Relaxed structures from a DFT study of these cases:
- interstitial H in NiSi2 (Fm-3m)
- off-center H on Ni's site in NiSi2 (Fm-3m)
- off-center H on Si's site in NiSi2 (Fm-3m)

They can include metastable forms and reference structures, such as a clean host or a free molecule. Learned potentials proposed many of the starting structures, and made any amorphous part.

A periodic cell (HNi64Si128), relaxed in r2SCAN:
193
Lattice="0 10.7726 10.7726 10.7726 0 10.7726 10.7726 10.7726 0" pbc="T T T"
Ni 0.003 0.003 0.003
Ni 5.384 5.384 0.003
Ni 8.079 8.079 0
Si 6.73 6.73 1.348
Si 9.429 9.429 1.348
Si 1.378 1.378 1.378
Si 4.008 4.008 1.378
H 2.693 2.693 2.693
Ni 8.083 5.389 2.693
Ni 5.389 8.083 2.693
Ni 10.77 8.076 2.693
Ni 8.076 10.77 2.693
Si 4.008 1.378 4.008
Si 1.378 4.008 4.008
Si 4.008 4.008 4.008
Si 6.735 4.044 4.044
Si 4.044 6.735 4.044
Si 6.73 6.73 4.038
Si 9.425 6.733 4.04
Si 6.733 9.425 4.04
Si 9.429 9.429 4.038
Si 12.115 9.424 4.044
Si 9.424 12.115 4.044
Si 12.151 12.151 4.008
Ni 5.384 0.003 5.384
Ni 8.083 2.693 5.389
Ni 0.003 5.384 5.384
Ni 5.384 5.384 5.384
Ni 10.772 5.387 5.387
Ni 2.693 8.083 5.389
Ni 8.079 8.079 5.386
Ni 13.466 8.076 5.389
Ni 5.387 10.772 5.387
Ni 10.775 10.775 5.384
Ni 8.076 13.466 5.389
Ni 13.466 13.466 5.428
Si 6.73 1.348 6.73
Si 4.044 4.044 6.735
Si 6.73 4.038 6.73
Si 9.425 4.04 6.733
Si 1.348 6.73 6.73
Si 4.038 6.73 6.73
Si 6.731 6.731 6.731
Si 9.425 6.734 6.734
Si 12.119 6.733 6.733
Si 4.04 9.425 6.733
Si 6.734 9.425 6.734
Si 9.428 9.428 6.731
Si 12.121 9.429 6.73
Si 14.811 9.429 6.73
Si 6.733 12.119 6.733
Si 9.429 12.121 6.73
Si 12.115 12.115 6.735
Si 14.816 12.115 6.735
Si 9.429 14.811 6.73
Si 12.115 14.816 6.735
Ni 8.079 0 8.079
Ni 5.389 2.693 8.083
Ni 10.77 2.693 8.076
Ni 2.693 5.389 8.083
Ni 8.079 5.386 8.079
Ni 13.466 5.389 8.076
Ni 0 8.079 8.079
Ni 5.386 8.079 8.079
Ni 10.773 8.079 8.079
Ni 16.159 8.079 8.079
Ni 2.693 10.77 8.076
Ni 8.079 10.773 8.079
Ni 13.466 10.77 8.083
Ni 5.389 13.466 8.076
Ni 10.77 13.466 8.083
Ni 8.079 16.159 8.079
Si 9.429 1.348 9.429
Si 6.733 4.04 9.425
Si 9.429 4.038 9.429
Si 12.115 4.044 9.424
Si 4.04 6.733 9.425
Si 6.734 6.734 9.425
Si 9.428 6.731 9.428
Si 12.121 6.73 9.429
Si 14.811 6.73 9.429
Si 1.348 9.429 9.429
Si 4.038 9.429 9.429
Si 6.731 9.428 9.428
Si 9.425 9.425 9.425
Si 12.119 9.425 9.425
Si 14.812 9.425 9.425
Si 17.506 9.425 9.425
Si 4.044 12.115 9.424
Si 6.73 12.121 9.429
Si 9.425 12.119 9.425
Si 12.119 12.119 9.424
Si 14.813 12.119 9.424
Si 17.506 12.119 9.425
Si 6.73 14.811 9.429
Si 9.425 14.812 9.425
Si 12.119 14.813 9.424
Si 14.813 14.813 9.424
Si 9.425 17.506 9.425
Si 12.119 17.506 9.425
Ni 8.076 2.693 10.77
Ni 5.387 5.387 10.772
Ni 10.775 5.384 10.775
Ni 2.693 8.076 10.77
Ni 8.079 8.079 10.773
Ni 13.466 8.083 10.77
Ni 5.384 10.775 10.775
Ni 10.772 10.772 10.772
Ni 16.16 10.772 10.772
Ni 8.083 13.466 10.77
Ni 13.466 13.466 10.771
Ni 10.772 16.16 10.772
Si 9.424 4.044 12.115
Si 6.733 6.733 12.119
Si 9.429 6.73 12.121
Si 12.115 6.735 12.115
Si 14.816 6.735 12.115
Si 4.044 9.424 12.115
Si 6.73 9.429 12.121
Si 9.425 9.425 12.119
Si 12.119 9.424 12.119
Si 14.813 9.424 12.119
Si 17.506 9.425 12.119
Si 6.735 12.115 12.115
Si 9.424 12.119 12.119
Si 12.119 12.119 12.119
Si 14.813 12.119 12.119
Si 17.508 12.119 12.119
Si 20.196 12.115 12.115
Si 6.735 14.816 12.115
Si 9.424 14.813 12.119
Si 12.119 14.813 12.119
Si 14.813 14.813 12.119
Si 17.508 14.813 12.119
Si 9.425 17.506 12.119
Si 12.119 17.508 12.119
Si 14.813 17.508 12.119
Si 12.115 20.196 12.115
Si 12.151 4.008 12.151
Si 4.008 12.151 12.151
Ni 8.076 5.389 13.466
Ni 13.466 5.428 13.466
Ni 5.389 8.076 13.466
Ni 10.77 8.083 13.466
Ni 8.083 10.77 13.466
Ni 13.466 10.771 13.466
Ni 5.428 13.466 13.466
Ni 10.771 13.466 13.466
Ni 16.161 13.466 13.466
Ni 21.504 13.466 13.466
Ni 13.466 16.161 13.466
Ni 13.466 21.504 13.466
Si 9.429 6.73 14.811
Si 12.115 6.735 14.816
Si 6.73 9.429 14.811
Si 9.425 9.425 14.812
Si 12.119 9.424 14.813
Si 14.813 9.424 14.813
Si 6.735 12.115 14.816
Si 9.424 12.119 14.813
Si 12.119 12.119 14.813
Si 14.813 12.119 14.813
Si 17.508 12.119 14.813
Si 9.424 14.813 14.813
Si 12.119 14.813 14.813
Si 14.813 14.813 14.813
Si 17.508 14.813 14.813
Si 20.196 14.816 14.816
Si 12.119 17.508 14.813
Si 14.813 17.508 14.813
Si 17.506 17.506 14.812
Si 14.816 20.196 14.816
Ni 8.079 8.079 16.159
Ni 10.772 10.772 16.16
Ni 13.466 13.466 16.161
Ni 16.16 16.16 16.16
Si 9.425 9.425 17.506
Si 12.119 9.425 17.506
Si 9.425 12.119 17.506
Si 12.119 12.119 17.508
Si 14.813 12.119 17.508
Si 12.119 14.813 17.508
Si 14.813 14.813 17.508
Si 17.506 14.812 17.506
Si 14.812 17.506 17.506
Si 17.506 17.506 17.506
Si 20.201 17.504 17.504
Si 17.504 20.201 17.504
Si 12.115 12.115 20.196
Si 14.816 14.816 20.196
Si 17.504 17.504 20.201
Si 20.201 20.201 20.201
Ni 13.466 13.466 21.504

A periodic cell (HNi64Si128), relaxed in r2SCAN:
193
Lattice="0 10.7726 10.7726 10.7726 0 10.7726 10.7726 10.7726 0" pbc="T T T"
H 1.105 1.105 0
Ni 2.713 2.713 0
Ni 5.398 5.398 0
Ni 8.093 8.093 0
Ni 10.766 10.766 0
Si 4.049 4.049 1.342
Si 6.741 6.741 1.342
Si 9.433 9.433 1.354
Si 1.413 1.413 1.586
Ni 5.38 2.691 2.69
Ni 2.691 5.38 2.69
Ni 8.077 5.388 2.689
Ni 5.388 8.077 2.689
Ni 10.772 8.08 2.698
Ni 8.08 10.772 2.698
Ni 13.483 10.753 2.74
Ni 10.753 13.483 2.74
Si 4.037 4.037 4.04
Si 6.728 4.041 4.031
Si 4.041 6.728 4.031
Si 6.733 6.733 4.038
Si 9.423 6.735 4.035
Si 6.735 9.423 4.035
Si 9.428 9.428 4.045
Si 4.052 1.349 4.061
Si 1.349 4.052 4.061
Si 12.116 9.413 4.062
Si 9.413 12.116 4.062
Si 12.118 12.118 4.117
Ni 5.385 5.385 5.381
Ni 10.771 5.395 5.375
Ni 8.079 8.079 5.384
Ni 13.469 8.071 5.401
Ni 5.395 10.771 5.375
Ni 10.767 10.767 5.408
Ni 16.168 10.771 5.397
Ni 8.071 13.469 5.401
Ni 13.472 13.472 5.408
Ni 10.771 16.168 5.397
Si 6.736 1.35 6.733
Si 4.045 4.045 6.74
Si 6.731 4.04 6.728
Si 9.413 4.052 6.711
Si 1.35 6.736 6.733
Si 4.04 6.731 6.728
Si 6.732 6.732 6.726
Si 9.425 6.734 6.73
Si 12.117 6.729 6.737
Si 4.052 9.413 6.711
Si 6.734 9.425 6.73
Si 9.42 9.42 6.741
Si 12.121 9.42 6.744
Si 14.816 9.424 6.74
Si 6.729 12.117 6.737
Si 9.42 12.121 6.744
Si 14.819 12.118 6.743
Si 9.424 14.816 6.74
Si 12.118 14.819 6.743
Si 12.12 12.12 6.758
Ni 5.392 2.695 8.083
Ni 2.695 5.392 8.083
Ni 8.075 5.389 8.072
Ni 13.463 5.38 8.083
Ni 5.389 8.075 8.072
Ni 10.77 8.074 8.085
Ni 16.161 8.077 8.084
Ni 8.074 10.77 8.085
Ni 13.469 10.77 8.087
Ni 5.38 13.463 8.083
Ni 10.77 13.469 8.087
Ni 8.077 16.161 8.084
Si 9.417 1.357 9.412
Si 6.734 4.045 9.426
Si 9.423 4.045 9.415
Si 12.111 4.042 9.426
Si 4.045 6.734 9.426
Si 6.732 6.732 9.422
Si 9.42 6.729 9.426
Si 12.118 6.73 9.429
Si 14.813 6.73 9.426
Si 1.357 9.417 9.412
Si 4.045 9.423 9.415
Si 6.729 9.42 9.426
Si 9.423 9.423 9.429
Si 12.119 9.422 9.429
Si 14.817 9.425 9.431
Si 17.51 9.428 9.425
Si 4.042 12.111 9.426
Si 6.73 12.118 9.429
Si 9.422 12.119 9.429
Si 12.12 12.12 9.431
Si 14.817 12.121 9.429
Si 17.512 12.123 9.427
Si 6.73 14.813 9.426
Si 9.425 14.817 9.431
Si 12.121 14.817 9.429
Si 14.816 14.816 9.427
Si 9.428 17.51 9.425
Si 12.123 17.512 9.427
Ni 8.08 2.707 10.773
Ni 5.389 5.389 10.773
Ni 10.765 5.385 10.773
Ni 2.707 8.08 10.773
Ni 8.076 8.076 10.773
Ni 13.468 8.076 10.773
Ni 5.385 10.765 10.773
Ni 10.772 10.772 10.773
Ni 16.167 10.775 10.773
Ni 8.076 13.468 10.773
Ni 13.469 13.469 10.773
Ni 10.775 16.167 10.773
Si 9.423 4.045 12.131
Si 12.111 4.042 12.119
Si 6.732 6.732 12.123
Si 9.42 6.729 12.119
Si 12.118 6.73 12.116
Si 14.813 6.73 12.12
Si 4.045 9.423 12.131
Si 6.729 9.42 12.119
Si 9.423 9.423 12.117
Si 12.119 9.422 12.116
Si 14.817 9.425 12.114
Si 17.51 9.428 12.121
Si 4.042 12.111 12.119
Si 6.73 12.118 12.116
Si 9.422 12.119 12.116
Si 12.12 12.12 12.114
Si 14.817 12.121 12.116
Si 17.512 12.123 12.118
Si 20.189 12.13 12.133
Si 6.73 14.813 12.12
Si 9.425 14.817 12.114
Si 12.121 14.817 12.116
Si 14.816 14.816 12.118
Si 17.507 14.817 12.119
Si 9.428 17.51 12.121
Si 12.123 17.512 12.118
Si 14.817 17.507 12.119
Si 12.13 20.189 12.133
Ni 10.77 8.074 13.461
Ni 8.074 10.77 13.461
Ni 13.469 10.77 13.458
Ni 10.77 13.469 13.458
Ni 16.164 13.468 13.462
Ni 13.468 16.164 13.462
Ni 18.847 16.161 13.473
Ni 16.161 18.847 13.473
Si 9.425 6.734 14.815
Si 12.117 6.729 14.808
Si 6.734 9.425 14.815
Si 9.42 9.42 14.804
Si 12.121 9.42 14.801
Si 14.816 9.424 14.805
Si 6.729 12.117 14.808
Si 9.42 12.121 14.801
Si 12.12 12.12 14.787
Si 14.819 12.118 14.802
Si 17.508 12.123 14.812
Si 9.424 14.816 14.805
Si 12.118 14.819 14.802
Si 14.818 14.818 14.805
Si 17.503 14.812 14.817
Si 20.186 14.824 14.834
Si 12.123 17.508 14.812
Si 14.812 17.503 14.817
Si 17.505 17.505 14.819
Si 14.824 20.186 14.834
Ni 13.469 8.071 16.145
Ni 10.767 10.767 16.138
Ni 8.071 13.469 16.145
Ni 13.472 13.472 16.137
Ni 16.158 16.158 16.164
Ni 18.852 18.852 16.161
Si 12.118 12.118 17.429
Si 9.428 9.428 17.5
Si 12.116 9.413 17.483
Si 9.413 12.116 17.483
Si 14.825 12.121 17.484
Si 12.121 14.825 17.484
Si 14.81 14.81 17.505
Si 17.501 14.814 17.514
Si 14.814 17.501 17.514
Si 17.505 17.505 17.508
Si 20.196 17.508 17.511
Si 17.508 20.196 17.511
Ni 10.772 8.08 18.847
Ni 8.08 10.772 18.847
Ni 13.483 10.753 18.806
Ni 10.753 13.483 18.806
Si 12.185 12.185 19.959
Si 14.821 14.821 20.203
Si 17.514 17.514 20.203
Si 20.206 20.206 20.191

A periodic cell (HNi63Si128), relaxed in r2SCAN:
192
Lattice="0 10.7726 10.7726 10.7726 0 10.7726 10.7726 10.7726 0" pbc="T T T"
H 0 0.737 0.737
Si 4.029 4.032 1.342
Si 6.729 6.731 1.346
Si 9.48 9.444 1.295
Si 1.393 1.378 1.378
Ni 0 2.728 2.728
Ni 5.383 2.692 2.692
Ni 8.074 5.383 2.692
Ni 10.773 8.065 2.71
Ni 8.098 10.761 2.68
Si 4.029 1.342 4.032
Si 4.035 4.038 4.038
Si 6.726 4.038 4.038
Si 4.037 6.733 4.04
Si 6.729 6.731 4.038
Si 9.421 6.727 4.039
Si 6.74 9.422 4.031
Si 9.429 9.42 4.046
Si 12.117 9.42 4.046
Si 9.435 12.117 4.048
Si 12.11 12.117 4.048
Si 1.346 4.059 4.059
Ni 8.074 2.692 5.383
Ni 0 5.412 5.412
Ni 5.382 5.386 5.386
Ni 10.773 5.386 5.386
Ni 8.076 8.074 5.387
Ni 5.393 10.77 5.381
Ni 10.773 10.773 5.405
Ni 16.152 10.77 5.381
Ni 8.082 13.464 5.388
Ni 13.463 13.464 5.388
Si 6.729 1.346 6.731
Si 4.037 4.04 6.733
Si 6.729 4.038 6.731
Si 9.421 4.039 6.727
Si 4.036 6.734 6.734
Si 6.727 6.732 6.732
Si 9.425 6.731 6.731
Si 12.12 6.731 6.731
Si 4.038 9.426 6.732
Si 6.732 9.423 6.732
Si 9.423 9.421 6.73
Si 12.122 9.421 6.73
Si 14.814 9.423 6.732
Si 6.734 12.119 6.731
Si 9.426 12.123 6.738
Si 12.119 12.123 6.738
Si 14.811 12.119 6.731
Si 9.427 14.816 6.735
Si 12.118 14.816 6.735
Si 1.343 6.759 6.759
Ni 10.773 2.71 8.065
Ni 8.076 5.387 8.074
Ni 0 8.12 8.12
Ni 5.384 8.08 8.08
Ni 10.773 8.078 8.078
Ni 16.161 8.08 8.08
Ni 8.08 10.77 8.078
Ni 13.466 10.77 8.078
Ni 5.391 13.467 8.079
Ni 10.773 13.471 8.086
Ni 16.155 13.467 8.079
Ni 8.082 16.159 8.079
Ni 13.463 16.159 8.079
Si 9.48 1.295 9.444
Si 6.74 4.031 9.422
Si 9.429 4.046 9.42
Si 12.117 4.046 9.42
Si 4.038 6.732 9.426
Si 6.732 6.732 9.423
Si 9.423 6.73 9.421
Si 12.122 6.73 9.421
Si 14.814 6.732 9.423
Si 4.033 9.426 9.426
Si 6.73 9.424 9.424
Si 9.426 9.426 9.426
Si 12.119 9.426 9.426
Si 14.815 9.424 9.424
Si 17.512 9.426 9.426
Si 4.039 12.116 9.42
Si 6.733 12.119 9.424
Si 9.425 12.12 9.426
Si 12.121 12.12 9.426
Si 14.813 12.119 9.424
Si 17.506 12.116 9.42
Si 6.734 14.814 9.425
Si 9.426 14.82 9.43
Si 12.12 14.82 9.43
Si 14.812 14.814 9.425
Si 9.427 17.512 9.431
Si 12.118 17.512 9.431
Si 1.297 9.516 9.516
Ni 8.098 2.68 10.761
Ni 5.393 5.381 10.77
Ni 10.773 5.405 10.773
Ni 16.152 5.381 10.77
Ni 8.08 8.078 10.77
Ni 13.466 8.078 10.77
Ni 5.4 10.772 10.772
Ni 10.773 10.774 10.774
Ni 16.145 10.772 10.772
Ni 8.08 13.465 10.772
Ni 13.465 13.465 10.772
Ni 10.773 16.152 10.78
Ni 8.074 18.843 10.772
Ni 13.472 18.843 10.772
Si 9.435 4.048 12.117
Si 12.11 4.048 12.117
Si 6.734 6.731 12.119
Si 9.426 6.738 12.123
Si 12.119 6.738 12.123
Si 14.811 6.731 12.119
Si 4.039 9.42 12.116
Si 6.733 9.424 12.119
Si 9.425 9.426 12.12
Si 12.121 9.426 12.12
Si 14.813 9.424 12.119
Si 17.506 9.42 12.116
Si 4.05 12.114 12.114
Si 6.735 12.12 12.12
Si 9.427 12.121 12.121
Si 12.119 12.121 12.121
Si 14.81 12.12 12.12
Si 17.495 12.114 12.114
Si 6.729 14.811 12.118
Si 9.424 14.814 12.121
Si 12.121 14.814 12.121
Si 14.817 14.811 12.118
Si 17.516 14.805 12.114
Si 9.424 17.51 12.125
Si 12.122 17.51 12.125
Si 14.817 17.503 12.119
Si 12.066 20.217 12.068
Si 20.152 12.151 12.151
Ni 8.082 5.388 13.464
Ni 13.463 5.388 13.464
Ni 5.391 8.079 13.467
Ni 10.773 8.086 13.471
Ni 16.155 8.079 13.467
Ni 8.08 10.772 13.465
Ni 13.465 10.772 13.465
Ni 10.773 13.468 13.468
Ni 16.163 13.465 13.465
Ni 13.471 16.155 13.464
Ni 13.447 21.534 13.453
Si 9.427 6.735 14.816
Si 12.118 6.735 14.816
Si 6.734 9.425 14.814
Si 9.426 9.43 14.82
Si 12.12 9.43 14.82
Si 14.812 9.425 14.814
Si 6.729 12.118 14.811
Si 9.424 12.121 14.814
Si 12.121 12.121 14.814
Si 14.817 12.118 14.811
Si 17.516 12.114 14.805
Si 9.423 14.814 14.814
Si 12.122 14.814 14.814
Si 14.819 14.811 14.811
Si 17.511 14.811 14.811
Si 20.199 14.832 14.832
Si 12.124 17.5 14.812
Si 14.816 17.503 14.81
Si 17.509 17.505 14.813
Si 14.805 20.195 14.804
Ni 8.082 8.079 16.159
Ni 13.463 8.079 16.159
Ni 10.773 10.78 16.152
Ni 13.471 13.464 16.155
Ni 16.163 16.159 16.159
Ni 13.469 18.846 16.16
Si 9.427 9.431 17.512
Si 12.118 9.431 17.512
Si 9.424 12.125 17.51
Si 12.122 12.125 17.51
Si 14.817 12.119 17.503
Si 12.124 14.812 17.5
Si 14.816 14.81 17.503
Si 17.509 14.813 17.505
Si 14.818 17.505 17.505
Si 17.509 17.507 17.507
Si 20.203 17.532 17.532
Si 17.507 20.198 17.505
Ni 8.074 10.772 18.843
Ni 13.472 10.772 18.843
Ni 13.469 16.16 18.846
Si 12.066 12.068 20.217
Si 14.805 14.804 20.195
Si 17.507 17.505 20.198
Si 20.248 20.288 20.288
Ni 13.447 13.453 21.534

A periodic cell (HNi64Si127), relaxed in r2SCAN:
192
Lattice="0 10.7726 10.7726 10.7726 0 10.7726 10.7726 10.7726 0" pbc="T T T"
Si 4.04 4.022 1.338
Si 6.734 6.731 1.347
Si 9.436 9.432 1.342
H 1.077 2.381 1.616
Ni 5.389 2.698 2.695
Ni 2.683 5.371 2.687
Ni 8.08 5.388 2.695
Ni 5.383 8.071 2.693
Ni 10.772 8.082 2.694
Ni 8.075 10.763 2.696
Si 4.033 1.348 4.029
Si 4.036 4.032 4.033
Si 6.732 4.039 4.038
Si 4.035 6.723 4.035
Si 6.733 6.731 4.041
Si 9.429 6.737 4.037
Si 6.732 9.422 4.038
Si 9.432 9.428 4.034
Si 12.124 9.432 4.029
Si 9.45 12.11 4.016
Si 12.125 12.102 3.981
Si 1.342 4.042 4.051
Ni 5.393 0.004 5.395
Ni 2.694 2.7 5.389
Ni 8.079 2.696 5.387
Ni 5.384 5.384 5.386
Ni 10.771 5.388 5.385
Ni 2.693 8.073 5.383
Ni 8.08 8.078 5.386
Ni 5.387 10.768 5.387
Ni 10.77 10.763 5.391
Ni 8.095 13.459 5.371
Ni 10.769 16.163 5.392
Si 6.732 1.35 6.733
Si 4.038 4.04 6.734
Si 6.733 4.04 6.733
Si 9.427 4.039 6.734
Si 1.346 6.732 6.733
Si 4.04 6.733 6.734
Si 6.732 6.732 6.734
Si 9.425 6.731 6.733
Si 12.119 6.731 6.732
Si 4.037 9.424 6.734
Si 6.732 9.424 6.734
Si 9.428 9.422 6.733
Si 12.118 9.42 6.729
Si 14.813 9.426 6.727
Si 6.745 12.114 6.721
Si 9.429 12.113 6.728
Si 12.12 12.118 6.703
Si 14.812 12.124 6.727
Si 9.426 14.81 6.73
Si 12.121 14.814 6.733
Ni 8.071 0.004 8.072
Ni 5.386 2.696 8.08
Ni 10.771 2.698 8.076
Ni 2.692 5.391 8.082
Ni 8.08 5.384 8.082
Ni 0.001 8.072 8.07
Ni 5.384 8.08 8.082
Ni 10.773 8.071 8.083
Ni 16.159 8.08 8.079
Ni 2.694 10.767 8.079
Ni 8.079 10.768 8.079
Ni 13.465 10.775 8.07
Ni 5.408 13.46 8.058
Ni 10.774 13.464 8.073
Ni 8.078 16.158 8.079
Si 9.437 1.348 9.433
Si 6.731 4.04 9.428
Si 9.433 4.032 9.429
Si 12.128 4.022 9.426
Si 4.035 6.74 9.431
Si 6.732 6.733 9.426
Si 9.43 6.723 9.431
Si 12.12 6.721 9.428
Si 14.814 6.727 9.424
Si 1.339 9.44 9.439
Si 4.031 9.433 9.435
Si 6.732 9.424 9.429
Si 9.426 9.423 9.425
Si 12.121 9.426 9.422
Si 14.813 9.43 9.426
Si 17.511 9.426 9.425
Si 4.04 12.117 9.426
Si 6.729 12.114 9.425
Si 9.424 12.118 9.423
Si 12.12 12.12 9.42
Si 14.814 12.118 9.424
Si 17.512 12.124 9.426
Si 6.73 14.81 9.423
Si 9.427 14.812 9.426
Si 12.118 14.815 9.426
Si 14.813 14.816 9.425
Si 9.426 17.51 9.424
Si 12.121 17.517 9.429
Ni 8.077 2.7 10.772
Ni 5.384 5.391 10.773
Ni 10.779 5.371 10.783
Ni 2.691 8.087 10.774
Ni 8.083 8.073 10.773
Ni 13.469 8.078 10.769
Ni 5.387 10.767 10.772
Ni 10.772 10.773 10.772
Ni 16.168 10.775 10.773
Ni 8.074 13.464 10.773
Ni 13.466 13.467 10.772
Ni 5.395 16.163 10.773
Ni 10.773 16.168 10.774
Ni 8.072 18.843 10.772
Si 9.415 4.042 12.124
Si 12.153 4.019 12.085
Si 6.733 6.732 12.119
Si 9.427 6.725 12.121
Si 12.119 6.734 12.119
Si 14.81 6.721 12.118
Si 4.027 9.44 12.127
Si 6.729 9.425 12.117
Si 9.422 9.428 12.12
Si 12.12 9.425 12.119
Si 14.816 9.426 12.118
Si 17.509 9.42 12.121
Si 3.949 12.116 12.117
Si 6.697 12.12 12.118
Si 9.419 12.12 12.119
Si 12.118 12.122 12.12
Si 14.819 12.12 12.119
Si 17.535 12.118 12.119
Si 20.258 12.102 12.113
Si 6.732 14.812 12.121
Si 9.424 14.815 12.119
Si 12.119 14.822 12.12
Si 14.813 14.815 12.12
Si 17.506 14.814 12.118
Si 9.427 17.513 12.122
Si 12.119 17.544 12.12
Si 14.81 17.517 12.118
Si 12.117 20.308 12.122
Ni 10.766 2.72 13.472
Ni 5.396 8.072 13.465
Ni 10.77 8.079 13.468
Ni 8.07 10.777 13.465
Ni 13.467 10.773 13.466
Ni 10.771 13.468 13.467
Ni 16.166 13.464 13.464
Ni 13.464 16.168 13.465
Ni 18.846 16.163 13.47
Ni 13.518 21.497 13.527
Si 9.423 6.733 14.815
Si 12.117 6.725 14.812
Si 6.727 9.429 14.813
Si 9.424 9.431 14.814
Si 12.118 9.428 14.817
Si 14.813 9.423 14.812
Si 6.726 12.124 14.813
Si 9.423 12.121 14.815
Si 12.119 12.12 14.82
Si 14.815 12.118 14.815
Si 17.51 12.113 14.81
Si 9.424 14.815 14.814
Si 12.12 14.815 14.815
Si 14.812 14.812 14.811
Si 17.509 14.81 14.813
Si 20.203 14.818 14.808
Si 12.117 17.513 14.811
Si 14.814 17.51 14.813
Si 17.507 17.504 14.814
Si 14.83 20.184 14.829
Ni 8.077 8.084 16.161
Ni 10.774 10.777 16.168
Ni 13.466 13.464 16.165
Ni 16.16 16.158 16.161
Ni 13.466 18.843 16.166
Si 9.425 9.429 17.512
Si 12.122 9.425 17.51
Si 9.426 12.124 17.512
Si 12.12 12.12 17.541
Si 14.813 12.114 17.51
Si 12.118 14.812 17.507
Si 14.816 14.81 17.508
Si 17.519 14.807 17.492
Si 14.814 17.505 17.505
Si 17.505 17.506 17.506
Si 20.197 17.504 17.504
Si 17.505 20.202 17.506
Ni 13.466 16.163 18.843
Si 14.843 14.827 20.168
Si 17.506 17.505 20.197
Si 20.182 20.184 20.182
Si 12.122 12.116 20.29
Ni 13.539 13.52 21.472
Ni 21.484 21.497 21.493
